Relaxed structures: I4/mmm Ba2SnO4(001) on F-43m SiC(100)

1 cell of Ba2SnO4(001) on 2 of SiC(100), with [100] along [001]; the film is strained by +5.0% and +5.0% in the plane and −3.0% along its normal. The learned potential PET-MAD placed the film on the substrate, for up to three pairs of terminations. DFT then relaxed up to 6 Å on each side of the interface, with the rest of the substrate held and the rest of the film rigid, and the same atoms of each slab alone.

The interface (6 Ba, 18 C, 12 O, 18 Si and 3 Sn atoms), relaxed in r2SCAN+rVV10:
57
Lattice="3.0762 3.0762 0 -3.0762 3.0762 0 0 0 51.84" pbc="T T F"
Si 1.528 1.548 6.806
C 1.538 2.413 8.449
C -1.538 3.746 8.446
Si 0 0.004 9.386
Si -0.002 3.078 9.386
C -0.082 1.541 10.492
C 0.082 4.617 10.49
Si -1.538 1.54 11.623
Si 1.538 1.54 11.553
C -1.538 3.093 12.672
C 1.538 3.063 12.673
Si 0 0 13.758
Si 0 3.076 13.758
C 0 1.538 14.846
C 0 4.614 14.846
Si -1.538 1.538 15.934
Si 1.538 1.538 15.934
C -1.538 3.076 17.021
C 1.538 3.076 17.021
Si 0 0 18.109
Si 0 3.076 18.109
C 0 1.538 19.196
C 0 4.614 19.196
Si -1.538 1.538 20.284
Si 1.538 1.538 20.284
C -1.535 3.075 21.371
C 1.535 3.074 21.371
Si 0 3.075 22.466
Si 0 6.144 22.455
C 0 1.519 23.54
C 0 4.619 23.555
Si -1.52 1.538 24.65
Si 1.52 1.537 24.65
C -1.545 3.058 25.734
C 1.545 3.058 25.734
Si 0 3.329 26.511
O 0 3.761 28.088
Ba 0 0.43 28.185
O -1.535 2.075 30.147
O 1.535 2.075 30.147
Sn 0 3.596 30.247
Ba 0 0.523 32.048
O 0 3.617 32.273
O 0 0.517 34.64
Ba -0.001 3.597 34.811
Sn 0 0.519 36.664
O -1.538 2.058 36.663
O 1.538 2.057 36.665
Ba 0.001 3.596 38.515
O 0 0.517 38.688
O 0.001 3.597 41.076
Ba -0.004 0.519 41.246
O -1.538 2.059 43.101
O 1.536 2.057 43.099
Sn 0.001 3.596 43.103
Ba 0.007 0.519 44.937
O -0.004 3.593 45.102

The strained slab of I4/mmm Ba2SnO4(001) alone (6 Ba, 12 O and 3 Sn atoms), relaxed in r2SCAN+rVV10:
21
Lattice="3.0762 3.0762 0 -3.0762 3.0762 0 0 0 30.24" pbc="T T F"
O -0.007 3.456 6.682
Ba -0.009 0.394 6.864
O -1.547 1.925 8.684
O 1.531 1.924 8.684
Sn -0.008 3.464 8.677
Ba -0.01 0.388 10.54
O -0.007 3.461 10.703
O -0.008 0.384 13.096
Ba -0.009 3.465 13.267
Sn -0.008 0.386 15.12
O -1.546 1.925 15.119
O 1.53 1.924 15.121
Ba -0.007 3.464 16.971
O -0.008 0.385 17.144
O -0.007 3.465 19.532
Ba -0.012 0.386 19.702
O -1.546 1.926 21.557
O 1.528 1.924 21.555
Sn -0.007 3.464 21.559
Ba -0.001 0.386 23.393
O -0.011 3.461 23.558
